Relaxed crystal structures

WIn31P32 (P-43m), relaxed in r2SCAN+rVV10:
{"group": "P-43m", "cell": {"a": 11.748}, "sites": [["W", "1a", 0, 0, 0], ["In", "1b", 0.5, 0.5, 0.5], ["In", "3c", 0, 0.5, 0.5], ["In", "3d", 0.5, 0, 0], ["In", "12i", 0.2481, 0.2481, 0], ["In", "12i", 0.2499, 0.2499, 0.4999], ["P", "4e", 0.375, 0.375, 0.375], ["P", "4e", 0.8841, 0.8841, 0.8841], ["P", "12i", 0.1249, 0.1249, 0.375], ["P", "12i", 0.374, 0.374, 0.8753]]}

OsIn31P32 (P-43m), relaxed in r2SCAN+rVV10:
{"group": "P-43m", "cell": {"a": 11.737}, "sites": [["Os", "1a", 0, 0, 0], ["In", "1b", 0.5, 0.5, 0.5], ["In", "3c", 0, 0.5, 0.5], ["In", "3d", 0.5, 0, 0], ["In", "12i", 0.2467, 0.2467, 0.0002], ["In", "12i", 0.2498, 0.2498, 0.5], ["P", "4e", 0.1119, 0.1119, 0.1119], ["P", "4e", 0.6251, 0.6251, 0.6251], ["P", "12i", 0.1248, 0.1248, 0.6254], ["P", "12i", 0.3734, 0.3734, 0.1244]]}

MnIn31P32 (P-43m), relaxed in r2SCAN:
{"group": "P-43m", "cell": {"a": 11.79}, "sites": [["Mn", "1a", 0, 0, 0], ["In", "1b", 0.5, 0.5, 0.5], ["In", "3c", 0, 0.5, 0.5], ["In", "3d", 0.5, 0, 0], ["In", "12i", 0.2477, 0.2477, 0.0011], ["In", "12i", 0.2497, 0.2497, 0.5], ["P", "4e", 0.119, 0.119, 0.119], ["P", "4e", 0.6251, 0.6251, 0.6251], ["P", "12i", 0.1248, 0.1248, 0.6255], ["P", "12i", 0.3743, 0.3743, 0.1247]]}

AgIn31P32 (P-43m), relaxed in r2SCAN+rVV10:
{"group": "P-43m", "cell": {"a": 11.755}, "sites": [["Ag", "1a", 0, 0, 0], ["In", "1b", 0.5, 0.5, 0.5], ["In", "3c", 0, 0.5, 0.5], ["In", "3d", 0.5, 0, 0], ["In", "12i", 0.2479, 0.2479, 0.0017], ["In", "12i", 0.2496, 0.2496, 0.5002], ["P", "4e", 0.1214, 0.1214, 0.1214], ["P", "4e", 0.6251, 0.6251, 0.6251], ["P", "12i", 0.1248, 0.1248, 0.6257], ["P", "12i", 0.3749, 0.3749, 0.1249]]}

NbIn31P32 (P-43m), relaxed in r2SCAN:
{"group": "P-43m", "cell": {"a": 11.805}, "sites": [["Nb", "1a", 0, 0, 0], ["In", "1b", 0.5, 0.5, 0.5], ["In", "3c", 0, 0.5, 0.5], ["In", "3d", 0.5, 0, 0], ["In", "12i", 0.2494, 0.2494, 0.0002], ["In", "12i", 0.2499, 0.2499, 0.5001], ["P", "4e", 0.1211, 0.1211, 0.1211], ["P", "4e", 0.625, 0.625, 0.625], ["P", "12i", 0.125, 0.125, 0.625], ["P", "12i", 0.3747, 0.3747, 0.125]]}

OsIn31P32 (P-43m), relaxed in r2SCANh:
{"group": "P-43m", "cell": {"a": 11.787}, "sites": [["Os", "1a", 0, 0, 0], ["In", "1b", 0.5, 0.5, 0.5], ["In", "3c", 0, 0.5, 0.5], ["In", "3d", 0.5, 0, 0], ["In", "12i", 0.2476, 0.2476, 0.0018], ["In", "12i", 0.2501, 0.2501, 0.5002], ["P", "4e", 0.375, 0.375, 0.375], ["P", "4e", 0.8883, 0.8883, 0.8883], ["P", "12i", 0.1248, 0.1248, 0.3752], ["P", "12i", 0.3732, 0.3732, 0.8758]]}

CrIn31P32 (Cmm2), relaxed in r2SCAN+rVV10:
{"group": "Cmm2", "cell": {"a": 16.587, "b": 16.683, "c": 11.702}, "sites": [["Cr", "2a", 0, 0, 0], ["In", "2a", 0, 0, 0.4909], ["In", "2b", 0, 0.5, 0.4911], ["In", "2b", 0, 0.5, 0.9906], ["In", "4c", 0.25, 0.25, 0.4921], ["In", "4c", 0.25, 0.25, 0.9907], ["In", "4d", 0.2465, 0, 0.9913], ["In", "4d", 0.2484, 0, 0.4907], ["In", "4e", 0, 0.2499, 0.4916], ["In", "4e", 0, 0.2523, 0.991], ["In", "8f", 0.1229, 0.1234, 0.7458], ["In", "8f", 0.1229, 0.1248, 0.2375], ["In", "8f", 0.1255, 0.3752, 0.2416], ["In", "8f", 0.1258, 0.3754, 0.7405], ["P", "4d", 0.1141, 0, 0.8765], ["P", "4d", 0.124, 0, 0.3632], ["P", "4d", 0.3731, 0, 0.8663], ["P", "4d", 0.3743, 0, 0.3667], ["P", "4e", 0, 0.1226, 0.104], ["P", "4e", 0, 0.1248, 0.616], ["P", "4e", 0, 0.3752, 0.6159], ["P", "4e", 0, 0.3761, 0.1168], ["P", "8f", 0.1248, 0.2494, 0.365], ["P", "8f", 0.125, 0.2507, 0.8654], ["P", "8f", 0.2479, 0.1243, 0.6173], ["P", "8f", 0.2497, 0.1251, 0.1155]]}

RuIn31P32 (Cmm2), relaxed in r2SCAN+rVV10:
{"group": "Cmm2", "cell": {"a": 16.572, "b": 16.662, "c": 11.696}, "sites": [["Ru", "2a", 0, 0, 0], ["In", "2a", 0, 0, 0.4932], ["In", "2b", 0, 0.5, 0.4935], ["In", "2b", 0, 0.5, 0.993], ["In", "4c", 0.25, 0.25, 0.4943], ["In", "4c", 0.25, 0.25, 0.993], ["In", "4d", 0.2455, 0, 0.9939], ["In", "4d", 0.2485, 0, 0.4931], ["In", "4e", 0, 0.2499, 0.4938], ["In", "4e", 0, 0.2507, 0.9937], ["In", "8f", 0.1225, 0.1231, 0.7489], ["In", "8f", 0.1226, 0.1241, 0.2388], ["In", "8f", 0.1254, 0.3752, 0.2439], ["In", "8f", 0.1258, 0.3753, 0.743], ["P", "4d", 0.1099, 0, 0.8829], ["P", "4d", 0.1241, 0, 0.3657], ["P", "4d", 0.3726, 0, 0.8688], ["P", "4d", 0.3743, 0, 0.3691], ["P", "4e", 0, 0.1179, 0.1027], ["P", "4e", 0, 0.1247, 0.6184], ["P", "4e", 0, 0.3755, 0.119], ["P", "4e", 0, 0.3751, 0.6183], ["P", "8f", 0.1246, 0.249, 0.3667], ["P", "8f", 0.1248, 0.2506, 0.868], ["P", "8f", 0.2477, 0.1242, 0.6201], ["P", "8f", 0.2497, 0.1252, 0.1178]]}

CuIn31P32 (P-43m), relaxed in r2SCAN+rVV10:
{"group": "P-43m", "cell": {"a": 11.725}, "sites": [["Cu", "1a", 0, 0, 0], ["In", "1b", 0.5, 0.5, 0.5], ["In", "3c", 0, 0.5, 0.5], ["In", "3d", 0.5, 0, 0], ["In", "12i", 0.2453, 0.2453, 0.0023], ["In", "12i", 0.2495, 0.2495, 0.5], ["P", "4e", 0.1135, 0.1135, 0.1135], ["P", "4e", 0.6251, 0.6251, 0.6251], ["P", "12i", 0.1247, 0.1247, 0.626], ["P", "12i", 0.3737, 0.3737, 0.1243]]}

MoIn31P32 (P-43m), relaxed in r2SCAN+rVV10:
{"group": "P-43m", "cell": {"a": 11.748}, "sites": [["Mo", "1a", 0, 0, 0], ["In", "1b", 0.5, 0.5, 0.5], ["In", "3c", 0, 0.5, 0.5], ["In", "3d", 0.5, 0, 0], ["In", "12i", 0.248, 0.248, 0.0001], ["In", "12i", 0.2498, 0.2498, 0.5001], ["P", "4e", 0.1165, 0.1165, 0.1165], ["P", "4e", 0.625, 0.625, 0.625], ["P", "12i", 0.1249, 0.1249, 0.6251], ["P", "12i", 0.374, 0.374, 0.1247]]}

MoIn31P32 (Cmm2), relaxed in r2SCAN+rVV10:
{"group": "Cmm2", "cell": {"a": 16.603, "b": 16.698, "c": 11.717}, "sites": [["Mo", "2a", 0, 0, 0], ["In", "2a", 0, 0, 0.4913], ["In", "2b", 0, 0.5, 0.4912], ["In", "2b", 0, 0.5, 0.9906], ["In", "4c", 0.25, 0.25, 0.4918], ["In", "4c", 0.25, 0.25, 0.991], ["In", "4d", 0.2475, 0, 0.9913], ["In", "4d", 0.2487, 0, 0.4907], ["In", "4e", 0, 0.2499, 0.4918], ["In", "4e", 0, 0.2531, 0.9906], ["In", "8f", 0.1236, 0.124, 0.7449], ["In", "8f", 0.1236, 0.125, 0.2387], ["In", "8f", 0.1254, 0.3753, 0.2416], ["In", "8f", 0.1257, 0.3753, 0.7404], ["P", "4d", 0.1152, 0, 0.8753], ["P", "4d", 0.1241, 0, 0.3638], ["P", "4d", 0.3735, 0, 0.8659], ["P", "4d", 0.3744, 0, 0.3667], ["P", "4e", 0, 0.1242, 0.1061], ["P", "4e", 0, 0.1248, 0.6164], ["P", "4e", 0, 0.3751, 0.616], ["P", "4e", 0, 0.3765, 0.117], ["P", "8f", 0.1247, 0.2497, 0.3653], ["P", "8f", 0.125, 0.2507, 0.8657], ["P", "8f", 0.2484, 0.1244, 0.6167], ["P", "8f", 0.2498, 0.1251, 0.1156]]}

VIn31P32 (P-43m), relaxed in r2SCAN+rVV10:
{"group": "P-43m", "cell": {"a": 11.746}, "sites": [["V", "1a", 0, 0, 0], ["In", "1b", 0.5, 0.5, 0.5], ["In", "3c", 0, 0.5, 0.5], ["In", "3d", 0.5, 0, 0], ["In", "12i", 0.2479, 0.2479, 0.0003], ["In", "12i", 0.2498, 0.2498, 0.5], ["P", "4e", 0.1178, 0.1178, 0.1178], ["P", "4e", 0.625, 0.625, 0.625], ["P", "12i", 0.1249, 0.1249, 0.6252], ["P", "12i", 0.374, 0.374, 0.1246]]}
